Relaxed surfaces of KTaB2O6 (R-3)

Miller indices refer to the conventional cell with roughly a = 5.0 Å, c = 17.9 Å. A slab's termination, or an adsorbate's site, needn't be the most stable one. Unless it was free, the lattice is the bulk crystal's, which may come from another functional.

A (0001) slab (12 B, 6 K, 36 O and 6 Ta atoms), relaxed in r2SCAN:
60
Lattice="5.0595 0 0 0 8.7633 0 0 0 32.5262" pbc="T T F"
K 5.046 8.707 8.224
O 1.275 2.424 9.344
O 2.352 8.655 9.319
O 4.019 2.037 9.38
B 0.003 2.922 9.443
O 1.455 6.481 9.535
B 2.536 7.302 9.506
O 4.835 4.249 9.576
O 3.808 6.825 9.559
Ta 2.518 1.492 10.533
Ta 0.012 5.81 10.688
O 1.003 0.884 11.633
O 3.738 0.435 11.683
O 2.778 3.031 11.699
B 5.03 8.748 11.719
B 2.55 4.381 11.785
O 1.269 4.846 11.853
O 3.598 5.246 11.874
O 0.234 7.418 11.85
K 5.047 2.91 13.43
K 2.543 7.304 13.432
O 1.494 0.556 15.096
O 3.817 1.022 15.116
B 2.521 1.461 15.124
O 2.252 2.803 15.103
O 4.05 4.923 15.128
O 1.309 5.422 15.116
B 0.006 5.84 15.137
O 4.777 7.177 15.13
Ta 0 0 16.263
Ta 2.53 4.382 16.263
O 0.282 1.586 17.396
B 5.054 2.923 17.389
O 3.751 3.341 17.41
O 1.01 3.84 17.398
O 2.808 5.96 17.423
B 2.539 7.302 17.402
O 1.243 7.742 17.41
O 3.565 8.207 17.431
K 2.517 1.459 19.094
K 0.012 5.854 19.096
O 4.825 1.345 20.676
O 1.462 3.518 20.652
O 3.79 3.918 20.674
B 2.51 4.382 20.741
B 0.03 0.015 20.807
O 2.282 5.732 20.827
O 1.322 8.328 20.843
O 4.057 7.88 20.893
Ta 5.047 2.954 21.838
Ta 2.541 7.272 21.994
O 0.224 4.514 22.95
B 2.523 1.461 23.02
O 1.252 1.938 22.967
O 3.604 2.282 22.991
B 5.056 5.841 23.083
O 1.04 6.727 23.146
O 2.707 0.108 23.207
O 3.785 6.34 23.182
K 0.014 0.056 24.302

A (10-14) slab (8 B, 4 K, 24 O and 4 Ta atoms), relaxed in r2SCAN:
40
Lattice="5.0595 0 0 0 8.1311 0 0 0 26.9471" pbc="T T F"
O 4.913 7.762 8.094
O 1.104 4.018 8.401
B 5.04 0.794 8.624
K 2.426 6.884 8.557
O 3.766 4.275 8.726
O 1.233 1.395 8.968
O 3.944 1.624 9.046
B 0.013 4.55 9.042
Ta 2.481 2.821 9.141
O 0.262 5.384 10.112
O 2.271 3.074 10.99
O 3.543 7.042 11.493
O 1.229 7.424 11.818
K 5.009 1.745 11.895
B 2.567 4.092 11.922
Ta 0.005 5.899 11.949
B 2.532 7.703 12.142
O 3.865 4.321 12.203
O 1.542 4.741 12.508
O 2.819 0.535 13.059
O 4.77 6.283 13.888
O 0.988 2.076 14.439
O 3.724 2.497 14.744
B 5.058 7.246 14.805
Ta 2.525 0.918 14.998
B 5.023 2.725 15.025
K 2.58 5.073 15.052
O 1.301 7.524 15.129
O 4.046 7.906 15.454
O 0.259 3.743 15.957
O 2.268 1.434 16.835
Ta 0.049 3.996 17.806
B 2.517 2.268 17.905
O 3.645 5.193 17.901
O 1.297 5.423 17.979
O 3.824 2.542 18.221
B 2.549 6.024 18.323
K 0.104 8.064 18.39
O 1.426 2.799 18.546
O 2.676 7.186 18.853

A (11-26) slab (12 B, 6 K, 36 O and 6 Ta atoms), relaxed in r2SCAN:
60
Lattice="8.1311 0 0 -3.1482 8.1783 0 0 0 26.9309" pbc="T T F"
O 1.557 6.988 7.831
O 4.125 6.138 7.92
B 0.658 7.692 8.325
K -1.522 5.495 8.534
O 1.288 4.475 8.809
O 2.833 0.094 8.857
O 5.709 3.235 8.994
Ta 2.843 5.686 9.028
O 1.478 2.251 9.674
B 4.645 3.239 9.717
B 0.959 3.511 9.727
O 3.791 4.361 9.997
K 6.853 1.295 10.413
O 4.181 2.099 10.411
O 2.541 6.907 10.506
Ta 2.602 1.091 10.726
O 0.077 3.775 10.741
O -2.099 8.064 11.045
B 1.472 6.835 11.406
O -1.588 5.804 11.509
O 0.626 7.887 11.504
B -2.294 6.946 11.803
O 1.271 5.727 12.166
O 2.321 1.968 12.419
Ta -0.363 4.6 12.45
O 6.283 3.324 12.738
K 3.686 4.462 12.679
O 4.935 6.955 12.832
O 6.584 1.051 13.405
B 1.339 2.125 13.381
O 0.754 3.339 13.526
B 6 2.265 13.55
O -0.745 5.613 14.099
O 1.055 1.066 14.193
K 0.504 8.107 14.252
O 5.017 2.422 14.512
Ta 4.553 7.969 14.481
O 2.919 6.842 14.765
B -1.647 5.623 15.128
O 3.564 4.681 15.426
O -2.353 6.764 15.422
B 2.718 5.733 15.525
O 6.289 4.505 15.886
O 7.262 0.615 16.19
Ta 4.736 3.299 16.205
O 1.649 5.661 16.425
O 3.157 2.291 16.52
K 0.485 3.095 16.518
O 3.547 0.029 16.934
B 6.38 0.879 17.204
B 2.693 1.151 17.214
O 5.86 2.139 17.257
O 1.63 1.155 17.937
Ta 1.347 6.882 17.903
O 4.505 4.296 18.074
O 2.902 8.094 18.122
K -2.419 7.073 18.397
B 3.532 4.876 18.606
O 0.065 6.43 19.011
O 2.633 5.58 19.1
